Relaxed crystal structures

SrAgAsO4 (Cmcm), relaxed in r2SCAN:
{"group": "Cmcm", "cell": {"a": 6.1, "b": 9.677, "c": 7.206}, "sites": [["Ag", "4c", 0, 0.3146, 0.25], ["Sr", "4a", 0, 0, 0], ["As", "4c", 0, 0.647, 0.25], ["O", "8f", 0, 0.2521, 0.5593], ["O", "8g", 0.2231, 0.541, 0.25]]}

Sr7EuAg8(AsO4)8 (Cm), relaxed in r2SCAN:
{"group": "Cm", "cell": {"a": 14.303, "b": 12.054, "c": 9.661, "beta": 90.07}, "sites": [["Eu", "2a", 0.0064, 0, 0.7267], ["Sr", "2a", 0.5061, 0, 0.7226], ["Sr", "2a", 0.2574, 0, 0.7789], ["Sr", "2a", 0.7557, 0, 0.7753], ["Sr", "4b", 0.493, 0.2495, 0.2771], ["Sr", "4b", 0.2427, 0.2497, 0.2221], ["Ag", "2a", 0.0904, 0, 0.0711], ["Ag", "2a", 0.5905, 0, 0.0683], ["Ag", "2a", 0.3425, 0, 0.432], ["Ag", "2a", 0.8426, 0, 0.4304], ["Ag", "4b", 0.4083, 0.2473, 0.9325], ["Ag", "4b", 0.159, 0.2522, 0.5672], ["As", "2a", 0.1118, 0, 0.4025], ["As", "2a", 0.6109, 0, 0.3983], ["As", "2a", 0.3598, 0, 0.1019], ["As", "2a", 0.8603, 0, 0.0995], ["As", "4b", 0.39, 0.2512, 0.6015], ["As", "4b", 0.1384, 0.249, 0.8982], ["O", "2a", 0.0051, 0, 0.4773], ["O", "2a", 0.5033, 0, 0.4681], ["O", "2a", 0.2515, 0, 0.0338], ["O", "2a", 0.7525, 0, 0.0299], ["O", "4b", 0.4976, 0.2495, 0.5318], ["O", "4b", 0.2465, 0.2478, 0.9663], ["O", "2a", 0.1943, 0, 0.5293], ["O", "2a", 0.6921, 0, 0.5272], ["O", "2a", 0.44, 0, 0.9716], ["O", "2a", 0.9414, 0, 0.97], ["O", "4b", 0.3087, 0.2531, 0.4729], ["O", "4b", 0.0582, 0.2502, 0.0281], ["O", "4b", 0.1237, 0.1128, 0.2992], ["O", "4b", 0.6246, 0.1129, 0.2954], ["O", "4b", 0.3742, 0.113, 0.2043], ["O", "4b", 0.8746, 0.1129, 0.2023], ["O", "4b", 0.375, 0.1389, 0.7049], ["O", "4b", 0.8783, 0.1348, 0.7042], ["O", "4b", 0.1227, 0.1348, 0.7968], ["O", "4b", 0.6248, 0.1387, 0.7943]]}

Sr7GdAg8SiO4(AsO4)7 (Cm), relaxed in r2SCAN:
{"group": "Cm", "cell": {"a": 14.241, "b": 11.976, "c": 9.6, "beta": 90.3}, "sites": [["Gd", "2a", 0.0002, 0, 0.739], ["Sr", "2a", 0.503, 0, 0.7277], ["Sr", "2a", 0.2575, 0, 0.7839], ["Sr", "2a", 0.754, 0, 0.7789], ["Sr", "4b", 0.4907, 0.2538, 0.2747], ["Sr", "4b", 0.2427, 0.2559, 0.2131], ["Ag", "2a", 0.0812, 0, 0.0789], ["Ag", "2a", 0.5942, 0, 0.0633], ["Ag", "2a", 0.3475, 0, 0.433], ["Ag", "2a", 0.8461, 0, 0.4091], ["Ag", "4b", 0.4073, 0.2609, 0.9375], ["Ag", "4b", 0.1594, 0.2592, 0.5578], ["As", "2a", 0.1167, 0, 0.4107], ["As", "2a", 0.6114, 0, 0.399], ["As", "2a", 0.3571, 0, 0.1046], ["Si", "2a", 0.8583, 0, 0.0922], ["As", "4b", 0.3907, 0.2525, 0.5997], ["As", "4b", 0.1359, 0.2451, 0.8926], ["O", "2a", 0.0128, 0, 0.4971], ["O", "2a", 0.5053, 0, 0.4747], ["O", "2a", 0.2472, 0, 0.0395], ["O", "2a", 0.7521, 0, 0.029], ["O", "4b", 0.4981, 0.2487, 0.5304], ["O", "4b", 0.2461, 0.2385, 0.9536], ["O", "2a", 0.2037, 0, 0.5316], ["O", "2a", 0.6964, 0, 0.5241], ["O", "2a", 0.4372, 0, 0.9733], ["O", "2a", 0.9343, 0, 0.959], ["O", "4b", 0.3094, 0.2593, 0.4701], ["O", "4b", 0.0599, 0.2488, 0.0277], ["O", "4b", 0.1244, 0.1132, 0.3055], ["O", "4b", 0.622, 0.1139, 0.2957], ["O", "4b", 0.3728, 0.114, 0.2063], ["O", "4b", 0.8763, 0.1113, 0.1881], ["O", "4b", 0.3732, 0.1416, 0.7053], ["O", "4b", 0.8817, 0.1314, 0.7031], ["O", "4b", 0.114, 0.1286, 0.7945], ["O", "4b", 0.6228, 0.143, 0.7868]]}

NaSr4GdAg6(AsO4)6 (P-1), relaxed in r2SCAN:
{"group": "P-1", "cell": {"a": 9.356, "b": 9.173, "c": 9.067, "alpha": 63.48, "beta": 67.66, "gamma": 66.75}, "sites": [["Gd", "1a", 0, 0, 0], ["Na", "1h", 0.5, 0.5, 0.5], ["Sr", "2i", 0.1634, 0.182, 0.1621], ["Sr", "2i", 0.3437, 0.326, 0.344], ["Ag", "2i", 0.1063, 0.4034, 0.7528], ["Ag", "2i", 0.4303, 0.721, 0.1211], ["Ag", "2i", 0.7472, 0.0797, 0.4521], ["As", "2i", 0.0814, 0.7357, 0.4225], ["As", "2i", 0.4056, 0.0574, 0.7723], ["As", "2i", 0.7487, 0.3902, 0.0977], ["O", "2i", 0.1751, 0.4548, 0.9405], ["O", "2i", 0.5462, 0.7657, 0.2751], ["O", "2i", 0.8619, 0.0933, 0.6216], ["O", "2i", 0.9846, 0.2259, 0.7457], ["O", "2i", 0.3195, 0.5667, 0.0679], ["O", "2i", 0.6546, 0.9239, 0.3893], ["O", "2i", 0.2513, 0.0286, 0.9544], ["O", "2i", 0.6076, 0.3622, 0.2845], ["O", "2i", 0.9319, 0.7037, 0.6036], ["O", "2i", 0.9005, 0.2035, 0.1238], ["O", "2i", 0.2362, 0.5591, 0.4549], ["O", "2i", 0.5601, 0.8799, 0.8149]]}

RbSr4GdAg6(AsO4)6 (P-1), relaxed in r2SCAN:
{"group": "P-1", "cell": {"a": 9.498, "b": 9.176, "c": 9.197, "alpha": 63.74, "beta": 65.65, "gamma": 68.73}, "sites": [["Gd", "1a", 0, 0, 0], ["Rb", "1h", 0.5, 0.5, 0.5], ["Sr", "2i", 0.1935, 0.1852, 0.1287], ["Sr", "2i", 0.3363, 0.3353, 0.3377], ["Ag", "2i", 0.0696, 0.4122, 0.7427], ["Ag", "2i", 0.3895, 0.7208, 0.1074], ["Ag", "2i", 0.7313, 0.0546, 0.4537], ["As", "2i", 0.0737, 0.7565, 0.4262], ["As", "2i", 0.417, 0.0591, 0.7846], ["As", "2i", 0.7704, 0.3815, 0.1045], ["O", "2i", 0.1715, 0.465, 0.8988], ["O", "2i", 0.5465, 0.7957, 0.1804], ["O", "2i", 0.842, 0.0891, 0.6222], ["O", "2i", 0.9988, 0.1972, 0.7355], ["O", "2i", 0.2862, 0.5512, 0.0717], ["O", "2i", 0.6283, 0.8712, 0.3963], ["O", "2i", 0.2536, 0.0027, 0.954], ["O", "2i", 0.6208, 0.3181, 0.2796], ["O", "2i", 0.9206, 0.7298, 0.6097], ["O", "2i", 0.9257, 0.2113, 0.1045], ["O", "2i", 0.2055, 0.5707, 0.4469], ["O", "2i", 0.5638, 0.8846, 0.793]]}

LiSr5Ag5Mn(AsO4)6 (P1), relaxed in r2SCAN:
{"group": "P1", "cell": {"a": 9.341, "b": 9.451, "c": 9.16, "alpha": 61.01, "beta": 63.55, "gamma": 64.23}, "sites": [["Mn", "1a", 0.0009, -0.0037, 0.0049], ["Sr", "1a", 0.5006, 0.5345, 0.4792], ["Sr", "1a", 0.1601, 0.1835, 0.1521], ["Sr", "1a", 0.8316, 0.8063, 0.8714], ["Sr", "1a", 0.3511, 0.3502, 0.2887], ["Sr", "1a", 0.6505, 0.6414, 0.7219], ["Li", "1a", 0.401, 0.8117, 0.0556], ["Ag", "1a", 0.5776, 0.228, 0.8823], ["Ag", "1a", 0.0827, 0.405, 0.7368], ["Ag", "1a", 0.9283, 0.5947, 0.2904], ["Ag", "1a", 0.7552, 0.0599, 0.4648], ["Ag", "1a", 0.26, 0.9381, 0.5595], ["As", "1a", 0.0878, 0.7507, 0.4152], ["As", "1a", 0.9174, 0.2443, 0.6024], ["As", "1a", 0.4, 0.0848, 0.7517], ["As", "1a", 0.5854, 0.9058, 0.2231], ["As", "1a", 0.7489, 0.3493, 0.0964], ["As", "1a", 0.2551, 0.6381, 0.9276], ["O", "1a", 0.1691, 0.4775, 1.0762], ["O", "1a", 0.8423, 0.5059, -0.0439], ["O", "1a", 0.5585, 0.7761, 0.1631], ["O", "1a", 0.417, 0.2649, 0.7341], ["O", "1a", 0.8258, 0.0982, 0.6597], ["O", "1a", 0.1815, 0.8892, 0.3724], ["O", "1a", 0.9726, 0.2099, 0.7721], ["O", "1a", 0.0368, 0.7939, 0.2398], ["O", "1a", 0.3725, 0.6507, 0.0144], ["O", "1a", 0.6282, 0.356, 1.0005], ["O", "1a", 0.5917, 0.7961, 0.4306], ["O", "1a", 0.3608, 0.1194, 0.5743], ["O", "1a", 0.2486, 0.0298, 0.9456], ["O", "1a", 0.7683, 0.9455, 0.0775], ["O", "1a", 0.6216, 0.3646, 0.2932], ["O", "1a", 0.3844, 0.6034, 0.7417], ["O", "1a", 0.9145, 0.7483, 0.5909], ["O", "1a", 0.0805, 0.249, 0.4194], ["O", "1a", 0.9002, 0.1651, 0.1475], ["O", "1a", 0.0997, 0.8168, 0.8743], ["O", "1a", 0.2258, 0.5538, 0.4596], ["O", "1a", 0.776, 0.4393, 0.5536], ["O", "1a", 0.5715, 0.9165, 0.7772], ["O", "1a", 0.4327, 0.0907, 0.2041]]}

LiSr4GdAg6(AsO4)6 (P-1), relaxed in r2SCAN:
{"group": "P-1", "cell": {"a": 9.312, "b": 9.152, "c": 9.032, "alpha": 63.45, "beta": 67.57, "gamma": 66.4}, "sites": [["Gd", "1a", 0, 0, 0], ["Li", "1h", 0.5, 0.5, 0.5], ["Sr", "2i", 0.1588, 0.1873, 0.1632], ["Sr", "2i", 0.3438, 0.3284, 0.3433], ["Ag", "2i", 0.1096, 0.4, 0.748], ["Ag", "2i", 0.4317, 0.7203, 0.1209], ["Ag", "2i", 0.7434, 0.0797, 0.4557], ["As", "2i", 0.0876, 0.735, 0.4209], ["As", "2i", 0.4062, 0.0609, 0.7698], ["As", "2i", 0.7461, 0.3915, 0.1036], ["O", "2i", 0.1722, 0.4571, 0.9361], ["O", "2i", 0.5437, 0.7611, 0.2836], ["O", "2i", 0.8644, 0.089, 0.6223], ["O", "2i", 0.9765, 0.23, 0.7482], ["O", "2i", 0.3235, 0.564, 0.0621], ["O", "2i", 0.6566, 0.9222, 0.3901], ["O", "2i", 0.2508, 0.0348, 0.9528], ["O", "2i", 0.6046, 0.369, 0.2921], ["O", "2i", 0.937, 0.6972, 0.6018], ["O", "2i", 0.8959, 0.2009, 0.1297], ["O", "2i", 0.2495, 0.5626, 0.4523], ["O", "2i", 0.5607, 0.881, 0.8144]]}

NaSr4GdAg6(AsO4)6 (P1), relaxed in r2SCAN:
{"group": "P1", "cell": {"a": 9.351, "b": 9.222, "c": 9.021, "alpha": 63.35, "beta": 67.33, "gamma": 66.87}, "sites": [["Gd", "1a", 0.0061, 0.001, 0.0079], ["Na", "1a", 0.1662, 0.1679, 0.1672], ["Sr", "1a", 0.5022, 0.5008, 0.4931], ["Sr", "1a", 0.8305, 0.8297, 0.8429], ["Sr", "1a", 0.3317, 0.3349, 0.3122], ["Sr", "1a", 0.6611, 0.6651, 0.6775], ["Ag", "1a", 0.0976, 0.4058, 0.7805], ["Ag", "1a", 0.9236, 0.5723, 0.2249], ["Ag", "1a", 0.4112, 0.7591, 0.1167], ["Ag", "1a", 0.5631, 0.2635, 0.8943], ["Ag", "1a", 0.7594, 0.0639, 0.4449], ["Ag", "1a", 0.2447, 0.9413, 0.5403], ["As", "1a", 0.0824, 0.7293, 0.4254], ["As", "1a", 0.919, 0.2629, 0.5777], ["As", "1a", 0.4044, 0.0691, 0.7618], ["As", "1a", 0.5975, 0.9374, 0.2331], ["As", "1a", 0.7499, 0.381, 0.0968], ["As", "1a", 0.2518, 0.6185, 0.9025], ["O", "1a", 0.1816, 0.4513, 0.9691], ["O", "1a", 0.8154, 0.5482, 0.0431], ["O", "1a", 0.562, 0.7597, 0.2608], ["O", "1a", 0.4533, 0.2417, 0.7259], ["O", "1a", 0.847, 0.1024, 0.6226], ["O", "1a", 0.1554, 0.8922, 0.369], ["O", "1a", 0.986, 0.2205, 0.747], ["O", "1a", 0.0134, 0.7639, 0.2598], ["O", "1a", 0.3337, 0.5958, 0.0505], ["O", "1a", 0.6804, 0.4091, 0.9374], ["O", "1a", 0.6518, 0.9058, 0.404], ["O", "1a", 0.3464, 0.0991, 0.594], ["O", "1a", 0.2523, 0.0385, 0.946], ["O", "1a", 0.7531, 0.9758, 0.0523], ["O", "1a", 0.605, 0.3542, 0.2843], ["O", "1a", 0.3886, 0.6447, 0.7084], ["O", "1a", 0.9344, 0.7056, 0.6114], ["O", "1a", 0.066, 0.2872, 0.3927], ["O", "1a", 0.9058, 0.2028, 0.1295], ["O", "1a", 0.0978, 0.8012, 0.8746], ["O", "1a", 0.2286, 0.5443, 0.463], ["O", "1a", 0.7703, 0.446, 0.5432], ["O", "1a", 0.5602, 0.8944, 0.8015], ["O", "1a", 0.4372, 0.1047, 0.1948]]}

NaSr4GdAg6(AsO4)6 (P1), relaxed in r2SCAN:
{"group": "P1", "cell": {"a": 9.464, "b": 9.397, "c": 9.235, "alpha": 61.06, "beta": 63.31, "gamma": 64.26}, "sites": [["Sr", "1a", 0.0009, 0.9963, 0.0049], ["Sr", "1a", 0.4794, 0.5151, 0.5257], ["Na", "1a", 0.1566, 0.113, 0.2303], ["Sr", "1a", 0.8018, 0.8048, 0.8997], ["Gd", "1a", 0.3461, 0.3, 0.3493], ["Sr", "1a", 0.6748, 0.5847, 0.7591], ["Ag", "1a", 0.3841, 0.7259, 0.1369], ["Ag", "1a", 0.5495, 0.212, 0.9314], ["Ag", "1a", 0.0942, 0.3894, 0.8386], ["Ag", "1a", 0.9159, 0.5943, 0.3083], ["Ag", "1a", 0.7476, -0.0255, 0.4595], ["Ag", "1a", 0.235, 0.9063, 0.6179], ["As", "1a", 0.0913, 0.7003, 0.4727], ["As", "1a", 0.9273, 0.2579, 0.6242], ["As", "1a", 0.4116, 0.0572, 0.779], ["As", "1a", 0.5766, 0.8901, 0.2728], ["As", "1a", 0.7161, 0.337, 0.1552], ["As", "1a", 0.2317, 0.5613, 0.9712], ["O", "1a", 0.2073, 0.375, 0.0187], ["O", "1a", 0.7731, 0.5149, 1.0183], ["O", "1a", 0.5604, 0.7433, 0.228], ["O", "1a", 0.4676, 0.2237, 0.7373], ["O", "1a", 0.9327, 0.0516, 0.7143], ["O", "1a", 0.2044, 0.8167, 0.4397], ["O", "1a", 0.9417, 0.3011, 0.7751], ["O", "1a", 0.0156, 0.7849, 0.3048], ["O", "1a", 0.288, 0.5479, 0.1289], ["O", "1a", 0.5988, 0.3225, 0.0693], ["O", "1a", 0.6322, 0.7853, 0.4564], ["O", "1a", 0.3291, 0.1011, 0.6279], ["O", "1a", 0.2699, 0.011, 0.9769], ["O", "1a", 0.7275, 0.964, 0.0962], ["O", "1a", 0.5753, 0.3412, 0.351], ["O", "1a", 0.3783, 0.6164, 0.7783], ["O", "1a", 0.9282, 0.6917, 0.6554], ["O", "1a", 0.0772, 0.2939, 0.4292], ["O", "1a", 0.8779, 0.1669, 0.1969], ["O", "1a", 0.0528, 0.717, 0.9724], ["O", "1a", 0.2222, 0.5003, 0.4956], ["O", "1a", 0.7507, 0.4019, 0.5815], ["O", "1a", 0.5801, 0.8868, 0.7722], ["O", "1a", 0.4064, 0.0558, 0.2921]]}
